Relaxed crystal structures

Hf3SiO (Cmcm), relaxed in r2SCAN:
{"group": "Cmcm", "cell": {"a": 3.438, "b": 11.001, "c": 8.361}, "sites": [["Hf", "4c", 0, 0.058, 0.25], ["Hf", "8f", 0, 0.3588, 0.056], ["Si", "4c", 0, 0.742, 0.25], ["O", "4a", 0, 0, 0]]}

Ti3GeO (Cmcm), relaxed in r2SCAN:
{"group": "Cmcm", "cell": {"a": 3.224, "b": 10.337, "c": 7.989}, "sites": [["Ti", "4c", 0, 0.0493, 0.25], ["Ti", "8f", 0, 0.3651, 0.0506], ["Ge", "4c", 0, 0.7433, 0.25], ["O", "4a", 0, 0, 0]]}
